Relaxed crystal structures

CuSe2 (Pnnm), relaxed in PBE:
{"group": "Pnnm", "cell": {"a": 5.044, "b": 6.225, "c": 3.82}, "sites": [["Cu", "2a", 0, 0, 0], ["Se", "4g", 0.1882, 0.3854, 0]]}

CsCu4Se3 (P4/mmm), relaxed in PBE:
{"group": "P4/mmm", "cell": {"a": 4.117, "c": 10.257}, "sites": [["Cs", "1a", 0, 0, 0], ["Se", "1b", 0, 0, 0.5], ["Se", "2h", 0.5, 0.5, 0.2229], ["Cu", "4i", 0, 0.5, 0.3499]]}

KCu4Se3 (P4/mmm), relaxed in PBE:
{"group": "P4/mmm", "cell": {"a": 4.029, "c": 9.882}, "sites": [["K", "1a", 0, 0, 0], ["Se", "1b", 0, 0, 0.5], ["Se", "2h", 0.5, 0.5, 0.2003], ["Cu", "4i", 0, 0.5, 0.3387]]}

Cs3Cu8Se6 (C2/m), relaxed in PBE:
{"group": "C2/m", "cell": {"a": 19.235, "b": 4.077, "c": 10.622, "beta": 108.96}, "sites": [["Cs", "2d", 0, 0.5, 0.5], ["Cs", "4i", 0.3065, 0, 0.1957], ["Se", "4i", 0.1479, 0.5, 0.1543], ["Se", "4i", 0.9648, 0, 0.1999], ["Se", "4i", 0.1653, 0, 0.5173], ["Cu", "4i", 0.1953, 0.5, 0.4098], ["Cu", "4i", 0.1012, 0, 0.2846], ["Cu", "4i", 0.0164, 0.5, 0.1343], ["Cu", "4i", 0.076, 0, 0.0377]]}

CsCu2Se2 (I4/mmm), relaxed in PBE:
{"group": "I4/mmm", "cell": {"a": 4.057, "c": 15.022}, "sites": [["Cs", "2a", 0, 0, 0], ["Cu", "4d", 0, 0.5, 0.25], ["Se", "4e", 0, 0, 0.3451]]}

K3Cu4Se4 (P2/m), relaxed in PBE:
{"group": "P2/m", "cell": {"a": 8.126, "b": 3.985, "c": 8.457, "beta": 93.85}, "sites": [["K", "1d", 0.5, 0, 0], ["K", "1f", 0, 0.5, 0.5], ["K", "1h", 0.5, 0.5, 0.5], ["Se", "2m", 0.2337, 0, 0.2803], ["Se", "2n", 0.2122, 0.5, 0.8402], ["Cu", "2n", 0.1523, 0.5, 0.1223], ["Cu", "2m", 0.0479, 0, 0.848]]}

K2Cu3Se3 (P4/nmm), relaxed in PBE:
{"group": "P4/nmm", "origin": 1, "cell": {"a": 4.133, "c": 21.375}, "sites": [["Cu", "2a", 0, 0, 0], ["Cu", "4f", 0, 0, 0.3094], ["Se", "2c", 0, 0.5, 0.0648], ["Se", "2c", 0, 0.5, 0.2469], ["Se", "2c", 0, 0.5, 0.6183], ["K", "2c", 0, 0.5, 0.8442], ["K", "2c", 0, 0.5, 0.4375]]}

Cs3Cu4Se4 (P2/m), relaxed in PBE:
{"group": "P2/m", "cell": {"a": 8.788, "b": 4.074, "c": 9.262, "beta": 96.58}, "sites": [["Cs", "1d", 0.5, 0, 0], ["Cs", "1f", 0, 0.5, 0.5], ["Cs", "1h", 0.5, 0.5, 0.5], ["Se", "2m", 0.2345, 0, 0.2743], ["Se", "2n", 0.1744, 0.5, 0.8711], ["Cu", "2n", 0.1529, 0.5, 0.1376], ["Cu", "2m", 0.027, 0, 0.8562]]}

Cs3Cu4Se4 (C2/m), relaxed in PBE:
{"group": "C2/m", "cell": {"a": 19.021, "b": 4.037, "c": 9.198, "beta": 115.14}, "sites": [["Cs", "2d", 0, 0.5, 0.5], ["Cs", "4i", 0.2427, 0.5, 0.7516], ["Se", "4i", 0.1047, 0, 0.8584], ["Se", "4i", 0.105, 0.5, 0.2566], ["Cu", "4i", 0.0656, 0.5, 0.9614], ["Cu", "4i", 0.0285, 0, 0.1651]]}

Rb3Cu4Se4 (C2/m), relaxed in PBE:
{"group": "C2/m", "cell": {"a": 18.445, "b": 3.959, "c": 8.726, "beta": 114.65}, "sites": [["Rb", "2d", 0, 0.5, 0.5], ["Rb", "4i", 0.2392, 0.5, 0.7489], ["Se", "4i", 0.1026, 0, 0.8553], ["Se", "4i", 0.1172, 0.5, 0.2883], ["Cu", "4i", 0.0711, 0.5, 0.9817], ["Cu", "4i", 0.0361, 0, 0.171]]}

Cs3Cu4Se4 (P2/m), relaxed in PBE:
{"group": "P2/m", "cell": {"a": 9.091, "b": 3.987, "c": 9.607, "beta": 115.33}, "sites": [["Cs", "1d", 0.5, 0, 0], ["Cs", "2n", 0.7571, 0.5, 0.473], ["Se", "2m", 0.9288, 0, 0.2378], ["Se", "2n", 0.3052, 0.5, 0.1863], ["Cu", "2n", 0.9064, 0.5, 0.0805], ["Cu", "2m", 0.1358, 0, 0.1374]]}
